Relaxed point defects in Sr5Ta4O15 (P-3m1)

Each is one defect in a periodic cell, named by the atoms that it adds and removes. Nearby atoms may have rearranged, and its site needn't be the most stable one. Unless it was free, the lattice is the bulk crystal's, which may come from another functional.

One O vacancy (O44Sr15Ta12, charge +2), loosely relaxed in HSE06:
71
Lattice="8.4917 4.9027 0 0 9.8054 0 0 0 11.538" pbc="T T T"
O 4.245 2.522 0.038
O 1.369 2.63 0.124
O 1.444 7.458 0.087
O 7.076 7.528 0.13
O 7.017 12.408 0.165
O 4.267 7.651 0.299
Ta 2.755 1.679 1.119
Ta 5.661 6.525 1.233
Ta 8.487 11.415 1.196
O 4.363 10.59 2.049
O 1.49 5.628 2.088
O 7.169 5.581 2.052
O 7.153 10.33 2.103
O 1.476 10.527 2.213
O 2.802 3.205 2.297
O 4.313 5.639 2.285
Sr 0.03 3.232 2.386
O 8.46 12.921 2.401
Sr 5.643 3.324 2.54
Sr 2.662 8.105 2.561
O 5.918 7.982 2.741
Ta 5.485 9.837 3.362
Ta 8.42 4.934 3.648
Ta 2.744 4.854 3.669
O 8.435 6.644 4.415
O 4.109 9.251 4.424
O 6.113 11.231 4.386
O 4.047 3.833 4.528
O 1.133 4.309 4.459
O 6.898 4.275 4.485
O 2.926 6.526 4.475
O 1.299 8.979 4.564
Sr 2.723 1.592 5.118
Sr 5.576 6.394 5.077
Sr 0.085 6.643 5.131
Sr 2.851 8.216 6.448
Sr 5.627 12.999 6.413
Sr 0.062 3.214 6.567
O 5.4 8.179 6.894
O 2.532 3.298 7.013
O 7.263 10.304 6.992
O 4.406 10.859 7.045
O 4.425 5.443 7.072
O 7.238 6.004 7.117
O 1.532 10.417 7.09
O 8.133 13.091 7.063
O 1.637 6.061 7.153
Ta 5.687 9.754 7.819
Ta 2.864 4.887 7.909
Ta 8.475 14.696 7.922
Sr 0.015 6.526 8.964
Sr 5.663 6.524 8.968
Sr 2.848 11.427 8.957
O 7.002 8.781 9.225
O 4.193 3.907 9.284
O 1.389 4.14 9.305
O 1.395 8.776 9.267
O 4.258 9.036 9.305
O 7.07 4.209 9.402
O 5.863 11.421 9.362
O 0.162 1.572 9.457
O 3.079 6.464 9.509
Ta 8.472 8.196 10.312
Ta 5.669 13.075 10.333
Ta 2.849 8.18 10.356
O 8.424 9.992 11.303
O 5.528 5.1 11.436
Sr 5.713 9.825 11.383
O 2.733 9.983 11.361
Sr 2.85 4.897 11.536
Sr 0.015 9.749 11.521

One O vacancy (O44Sr15Ta12, charge +1, atomic moments summing to 0.5 μB), relaxed in HSE06:
71
Lattice="8.4917 4.9027 0 0 9.8054 0 0 0 11.538" pbc="T T T"
O 4.248 2.531 0.06
O 1.388 2.612 0.129
O 1.424 7.467 0.082
O 7.076 7.479 0.101
O 4.234 7.569 0.201
O 7.043 12.419 0.154
Ta 2.801 1.629 1.159
Ta 5.651 6.528 1.228
Ta 8.485 11.424 1.205
O 7.154 5.573 2.049
O 4.346 10.489 2.029
O 1.499 5.626 2.077
O 7.139 10.382 2.139
O 4.291 5.545 2.214
O 1.465 10.453 2.171
O 2.774 3.132 2.357
Sr 8.491 8.183 2.428
O 8.452 12.91 2.428
Sr 5.66 3.324 2.541
O 5.707 7.971 2.536
Sr 2.771 8.148 2.556
Ta 5.551 9.871 3.511
Ta 2.771 4.866 3.65
Ta 8.45 4.934 3.635
O 0.039 1.745 4.388
O 2.996 6.542 4.444
O 6.027 11.392 4.427
O 4.068 3.867 4.538
O 6.911 4.34 4.491
O 1.168 4.352 4.467
O 4.164 9.242 4.529
O 1.318 8.961 4.555
Sr 2.755 1.62 5.127
Sr 5.591 6.465 5.087
Sr 0.057 6.632 5.103
Sr 5.637 13.052 6.432
Sr 0.024 3.255 6.502
Sr 2.839 8.204 6.471
O 2.501 3.304 7.009
O 5.391 8.19 6.954
O 7.253 10.33 7.014
O 8.146 13.099 7.031
O 4.408 5.469 7.071
O 1.614 6.049 7.13
O 7.244 6.017 7.11
O 1.548 10.409 7.083
O 4.417 10.895 7.08
Ta 2.848 4.893 7.907
Ta 5.686 9.779 7.863
Ta 8.483 14.697 7.911
Sr 0.005 6.533 8.974
Sr 5.663 6.532 8.984
Sr 2.845 11.431 8.976
O 4.193 3.868 9.248
O 1.378 8.757 9.238
O 7.016 8.779 9.243
O 1.389 4.143 9.312
O 4.242 9.03 9.303
O 0.174 1.561 9.448
O 7.068 4.178 9.359
O 5.863 11.383 9.407
O 3.041 6.446 9.477
Ta 5.666 3.279 10.345
Ta 2.84 8.171 10.347
Ta 8.489 8.18 10.333
O 2.721 9.966 11.33
O 8.414 9.961 11.342
O 5.529 5.06 11.376
Sr 2.859 4.884 11.536
Sr 0.018 9.77 11.514
Sr 5.699 9.797 11.454

One O vacancy (O44Sr15Ta12), loosely relaxed in HSE06:
71
Lattice="8.4917 4.9027 0 0 9.8054 0 0 0 11.538" pbc="T T T"
Sr 2.849 4.892 0.012
Sr 0.013 9.788 -0.001
O 1.303 2.52 0.173
O 4.147 7.446 0.171
O 6.984 12.349 0.16
Ta 5.646 6.547 1.22
Ta 2.823 11.417 1.176
Ta 8.478 11.434 1.204
O 4.378 10.549 1.997
O 1.545 5.724 2.084
O 7.214 5.684 2.058
O 2.845 3.224 2.24
O 7.172 10.475 2.23
O 4.359 5.568 2.289
O 5.66 8.076 2.347
O 1.545 10.476 2.275
O 8.476 13.012 2.312
Sr 8.419 8.211 2.511
Sr 5.656 3.308 2.552
Sr 2.802 8.165 2.585
Ta 2.805 4.867 3.636
Ta 8.466 4.935 3.636
Ta 5.59 9.905 3.604
O 0.127 1.717 4.428
O 1.203 4.336 4.431
O 4.048 3.81 4.533
O 6.886 4.384 4.452
O 3.025 6.528 4.465
O 4.15 9.23 4.533
O 6.051 11.43 4.522
O 1.269 8.861 4.556
Sr 2.765 1.62 5.131
Sr 0.042 6.577 5.114
Sr 5.605 6.554 5.074
Sr 5.637 3.285 6.434
Sr 2.822 8.184 6.478
Sr 8.476 8.173 6.456
O 2.459 3.302 7.036
O 4.372 5.493 7.016
O 5.349 8.195 7.022
O 7.244 10.338 7.025
O 1.539 10.398 7.041
O 8.123 13.099 7.04
O 1.575 6.026 7.131
O 7.227 6.012 7.116
O 4.41 10.912 7.108
Ta 2.848 4.906 7.903
Ta 5.691 9.804 7.892
Ta 8.491 14.702 7.905
Sr 2.841 1.643 8.983
Sr 0.007 6.546 8.996
Sr 5.66 6.545 8.986
O 4.265 3.884 9.166
O 1.425 8.762 9.165
O 7.074 8.788 9.212
O 0.224 1.559 9.412
O 1.448 4.15 9.403
O 7.111 4.185 9.409
O 3.061 6.444 9.417
O 4.274 9.056 9.381
O 5.911 11.369 9.392
Ta 0.011 3.254 10.345
Ta 5.664 3.27 10.341
Ta 2.831 8.161 10.342
O 4.158 2.448 11.434
O 5.493 4.947 11.447
O 2.656 9.869 11.403
O 8.368 9.871 11.439
O 1.335 7.387 11.475
O 6.991 7.388 11.497
Sr 5.696 9.795 11.493

N in place of one O atom (NO44Sr15Ta12, charge +1), loosely relaxed in r2SCAN:
72
Lattice="8.4917 4.9027 0 0 9.8054 0 0 0 11.538" pbc="T T T"
O 7.064 7.409 0.047
Sr 5.631 9.769 0.031
O 1.379 2.595 0.125
O 4.23 7.494 0.107
O 6.998 12.384 0.154
Ta 5.662 6.545 1.216
Ta 2.827 11.429 1.205
Ta 8.474 11.423 1.188
O 1.352 5.424 2.027
O 1.32 0.822 2.144
O 7.014 5.477 2.134
O 4.141 5.751 2.145
O 4.193 10.392 2.155
O 7.02 10.577 2.197
O 3.036 3.165 2.324
O 0.165 8.036 2.336
O 5.824 8.064 2.379
Sr 2.821 8.177 2.538
Sr 8.475 8.161 2.536
Sr 5.651 13.058 2.55
Ta 2.816 4.901 3.601
Ta 8.487 14.704 3.635
Ta 5.665 9.773 3.69
O 1.564 3.803 4.436
O 2.4 6.544 4.383
O 8.153 6.548 4.432
O 4.393 4.447 4.488
O 1.576 9.301 4.484
O 5.337 11.447 4.453
O 7.195 13.663 4.491
O 4.402 8.702 4.569
O 7.193 9.251 4.622
Sr 5.689 6.531 5.034
Sr 2.867 11.429 5.058
Sr 8.415 11.472 5.08
Sr 0.218 3.271 6.405
Sr 5.633 3.411 6.412
Sr 2.713 8.168 6.423
O 1.256 1.082 7.043
O 3.094 3.312 6.981
O 0.233 8.208 6.984
O 4.053 10.284 7.044
O 6.806 11.089 7.043
O 1.277 5.529 7.072
O 6.888 5.536 7.087
O 4.103 6.096 7.055
O 6.618 8.314 7.743
Ta 2.863 4.94 7.879
Ta 8.464 4.914 7.876
Ta 5.633 10.038 7.992
Sr 2.761 1.644 8.995
Sr 0.049 6.571 8.981
N 7.151 8.925 9.001
Sr 5.632 6.506 9.109
O 4.38 4.144 9.187
O 1.486 9.019 9.224
O 1.593 3.918 9.326
O 4.332 8.807 9.278
O 7.189 13.703 9.329
O 2.764 6.443 9.421
O 8.438 6.439 9.427
O 5.512 11.337 9.445
Ta 0.028 3.264 10.315
Ta 2.839 8.183 10.314
Ta 5.658 3.316 10.372
O 8.288 9.93 11.246
O 5.603 5.014 11.389
O 2.792 9.913 11.388
O 4.2 2.536 11.531
Sr 2.834 4.884 11.517
O 1.36 7.404 11.531
Sr 0.013 9.786 11.532

N in place of one O atom (NO44Sr15Ta12, atomic moments summing to 0.7 μB), loosely relaxed in r2SCAN:
72
Lattice="8.4917 4.9027 0 0 9.8054 0 0 0 11.538" pbc="T T T"
Sr 2.799 4.892 0.012
Sr 5.62 9.826 0.016
O 5.783 4.806 0.145
O 1.54 7.276 0.078
O 2.957 9.698 0.139
O 4.384 12.182 0.088
O 0.163 4.78 0.178
Ta 2.822 1.63 1.219
Ta 5.633 6.537 1.205
Ta 8.477 11.428 1.21
O 5.441 8.248 2.139
O 8.253 13.153 2.115
O 2.617 3.345 2.152
O 4.206 5.663 2.168
O 1.385 10.544 2.161
O 7.022 10.559 2.154
O 7.117 5.949 2.294
O 1.391 5.926 2.399
O 4.245 10.821 2.379
Sr 5.641 13.045 2.546
Sr 2.811 8.148 2.554
Sr 8.484 8.166 2.561
Ta 8.458 4.9 3.637
Ta 2.808 4.893 3.665
Ta 5.636 9.797 3.661
O 4.081 3.77 4.447
O 1.218 8.658 4.427
O 6.912 8.677 4.447
O 0.348 1.598 4.51
O 1.266 4.306 4.531
O 6.888 4.36 4.482
O 3.174 6.505 4.527
O 4.08 9.226 4.511
O 6.025 11.404 4.528
Sr 0.005 6.495 5.098
Sr 5.65 6.53 5.11
Sr 2.833 11.429 5.095
Sr 0.019 3.227 6.45
Sr 2.781 8.156 6.419
Sr 5.658 13.053 6.436
O 1.575 5.982 7.005
O 7.236 5.997 7.031
O 5.244 8.135 7.043
O 4.385 10.908 6.99
O 2.5 3.251 7.092
O 4.423 5.375 7.068
O 7.255 10.226 7.122
O 1.575 10.303 7.062
O 8.155 13.055 7.074
Ta 2.812 4.912 7.89
Ta 8.472 4.906 7.898
Ta 5.585 9.771 7.868
Sr 2.823 1.635 8.988
Sr 5.631 6.515 8.978
Sr 8.451 11.448 8.984
O 2.935 6.579 9.248
O 5.713 11.522 9.213
O 0.169 1.632 9.282
O 1.29 4.303 9.303
O 6.967 4.296 9.322
N 6.966 8.94 9.349
O 4.144 9.193 9.314
O 1.283 8.897 9.427
O 4.094 4.044 9.46
Ta 0.032 3.257 10.344
Ta 5.652 3.265 10.333
Ta 2.826 8.164 10.347
O 7.227 12.152 11.336
O 1.607 2.373 11.375
O 4.379 7.27 11.362
Sr 8.45 4.9 11.531
O 7.128 7.34 11.518

N in place of one O atom (NO44Sr15Ta12, charge -1), loosely relaxed in r2SCAN:
72
Lattice="8.4917 4.9027 0 0 9.8054 0 0 0 11.538" pbc="T T T"
O 1.574 7.229 0.092
O 7.238 7.246 0.135
O 4.416 12.151 0.089
O 0.15 4.774 0.196
O 5.805 4.78 0.186
O 2.955 9.659 0.182
Ta 2.798 1.637 1.193
Ta 5.646 6.536 1.203
Ta 8.477 11.432 1.199
O 1.321 0.789 2.138
O 2.612 3.355 2.136
O 4.139 5.69 2.122
O 5.414 8.258 2.118
O 6.99 10.59 2.129
O 8.26 13.169 2.112
O 1.348 5.943 2.44
O 4.209 10.82 2.399
O 6.994 5.926 2.455
Sr 2.816 8.141 2.54
Sr 8.474 8.137 2.536
Sr 5.644 13.039 2.541
Ta 5.619 9.797 3.642
Ta 2.808 4.897 3.651
Ta 8.463 4.894 3.654
O 4.098 3.789 4.435
O 1.263 8.678 4.424
O 6.908 8.668 4.408
O 0.349 1.591 4.535
O 1.273 4.296 4.523
O 6.947 4.273 4.541
O 3.186 6.502 4.527
O 4.087 9.215 4.527
O 6.003 11.403 4.511
Sr 0.011 6.53 5.067
Sr 5.676 6.489 5.087
Sr 2.842 11.423 5.116
Sr 8.478 8.17 6.439
Sr 2.831 8.155 6.45
Sr 5.672 13.009 6.466
O 1.574 5.969 6.99
O 7.25 5.993 7.003
O 5.315 8.138 7.047
O 7.212 10.331 6.983
O 4.379 10.887 7.029
O 2.489 3.246 7.082
O 4.423 5.362 7.075
O 1.588 10.286 7.085
O 8.166 13.057 7.099
Ta 2.802 4.901 7.896
Ta 8.469 4.917 7.908
Ta 5.662 9.78 7.877
Sr 2.805 1.647 8.994
Sr 5.641 6.544 8.972
Sr 8.451 11.403 8.964
O 2.935 6.599 9.216
O 5.746 11.548 9.191
O 0.115 1.646 9.281
O 1.34 4.311 9.328
O 6.951 4.323 9.317
O 4.078 9.217 9.295
N 6.936 8.964 9.397
O 4.114 4.052 9.469
O 1.257 8.901 9.468
Ta 2.83 8.167 10.337
Ta 8.407 8.222 10.285
Ta 5.668 13.074 10.339
O 1.658 2.354 11.331
O 4.436 7.274 11.312
O 7.263 12.172 11.312
Sr 2.769 4.866 11.521
Sr 8.461 4.932 11.512
Sr 5.613 9.799 11.525

N in place of one O atom (NO44Sr15Ta12, charge +3, atomic moments summing to 1.5 μB), loosely relaxed in r2SCAN:
72
Lattice="8.4917 4.9027 0 0 9.8054 0 0 0 11.538" pbc="T T T"
O 1.243 2.296 0.109
O 4.104 7.251 0.149
O 8.453 9.72 0.084
O 5.671 4.805 0.167
O 2.728 9.702 0.223
O 6.901 12.109 0.181
Ta 0.022 6.464 1.14
Ta 2.803 1.66 1.17
Ta 5.705 6.546 1.209
O 2.977 3.402 2.068
O 1.591 5.769 2.075
O 7.357 5.902 2.083
O 5.864 8.303 2.087
Sr 0.076 3.296 2.247
O 0.12 8.253 2.189
O 4.386 10.696 2.176
Sr 5.622 3.317 2.536
O 4.475 5.833 2.499
Sr 2.89 8.037 2.524
O 7.331 10.609 2.492
O 1.519 1.158 2.597
Ta 0.075 9.691 3.398
Ta 5.592 9.874 3.472
Ta 2.778 4.831 3.63
O 1.36 3.905 4.396
O 7.067 4.39 4.398
O 4.379 8.835 4.405
O 4.193 4.001 4.529
O 2.628 6.475 4.523
N 7.172 8.725 4.546
O 1.447 9.136 4.496
O 5.727 11.393 4.514
O 7.517 7.508 4.567
Sr 2.858 1.694 5.099
Sr 5.39 6.325 5.125
Sr 0.081 6.439 5.125
Sr 2.82 8.206 6.435
Sr 5.701 12.999 6.473
O 1.204 1.044 6.894
Sr 0.029 3.257 6.878
O 0.266 8.115 7.018
O 4.089 10.351 7.036
O 6.95 10.795 6.975
O 3.138 3.244 7.102
O 1.247 5.4 7.122
O 6.869 5.374 7.101
O 4.042 6.016 7.084
O 5.93 8.128 7.068
Ta 0.002 9.768 7.834
Ta 2.849 4.887 7.932
Ta 5.663 9.787 7.86
Sr 0.001 6.54 8.971
Sr 5.653 6.52 8.983
Sr 2.858 11.407 8.962
O 8.413 6.548 9.206
O 7.255 9.151 9.226
O 4.385 4.266 9.347
O 1.55 9.168 9.275
O 5.604 11.437 9.28
O 1.576 3.925 9.427
O 2.709 6.52 9.373
O 4.364 8.905 9.443
O 7.231 13.749 9.435
Ta 8.474 8.127 10.297
Ta 2.817 8.158 10.349
Ta 5.672 13.044 10.344
O 6.91 7.358 11.306
O 4.072 2.391 11.372
O 1.201 7.4 11.397
Sr 8.489 14.679 11.417
Sr 2.909 4.896 11.484
Sr 5.654 9.779 11.457

N in place of one O atom (NO44Sr15Ta12, charge +2, atomic moments summing to 0.7 μB), loosely relaxed in r2SCAN:
72
Lattice="8.4917 4.9027 0 0 9.8054 0 0 0 11.538" pbc="T T T"
Sr 2.846 4.866 0.008
Sr 0.039 9.747 0.011
Sr 5.652 9.744 0
O 1.298 2.587 0.168
O 4.154 7.491 0.215
O 6.875 12.25 0.267
Ta 2.806 1.632 1.168
Ta 5.661 6.535 1.223
Ta 8.482 11.407 1.218
O 1.442 5.499 2.027
O 7.087 5.529 2.075
O 4.263 10.422 2.072
O 1.375 0.805 2.171
O 4.228 5.727 2.237
O 3.018 3.164 2.308
O 0.139 8.067 2.32
O 5.916 8.066 2.389
Sr 0.034 3.236 2.462
Sr 2.748 8.154 2.518
O 7.193 10.487 2.475
Sr 5.645 3.309 2.579
Ta 2.785 4.899 3.641
Ta 5.533 9.813 3.585
Ta 8.471 4.933 3.651
O 1.445 3.876 4.445
O 2.438 6.552 4.422
O 8.132 6.602 4.419
O 4.27 8.763 4.431
O 4.315 4.349 4.547
O 1.529 9.304 4.517
O 5.317 11.435 4.456
O 7.148 13.722 4.494
Sr 5.635 6.5 5.007
Sr 2.844 1.655 5.09
Sr 8.45 11.491 5.1
N 6.85 9.216 5.166
O 6.311 8.646 6.289
Sr 2.74 8.206 6.427
Sr 5.648 3.409 6.468
Sr 0.272 3.253 6.577
O 3.047 3.324 6.996
O 0.215 8.222 6.979
O 1.318 1.046 7.057
O 1.315 5.581 7.11
O 4.142 6.098 7.067
O 4.147 10.325 7.1
O 6.884 11.128 7.122
O 6.94 5.615 7.161
Ta 2.897 4.965 7.889
Ta 0.021 9.815 7.903
Ta 5.757 9.941 7.935
Sr 0.098 6.591 9.026
O 7.187 8.825 8.954
Sr 2.851 11.445 8.989
O 4.44 4.074 9.134
Sr 5.697 6.466 9.139
O 1.567 8.947 9.167
O 1.53 3.933 9.329
O 4.432 8.724 9.291
O 5.619 11.251 9.442
O 7.238 13.676 9.414
O 0.035 1.487 9.475
O 2.849 6.384 9.482
Ta 0.009 3.25 10.305
Ta 2.884 8.153 10.314
Ta 5.67 13.059 10.372
O 4.091 2.517 11.417
O 5.558 4.958 11.418
O 6.928 7.418 11.429
O 2.766 9.886 11.376
O 8.281 9.873 11.364
O 1.279 7.39 11.478
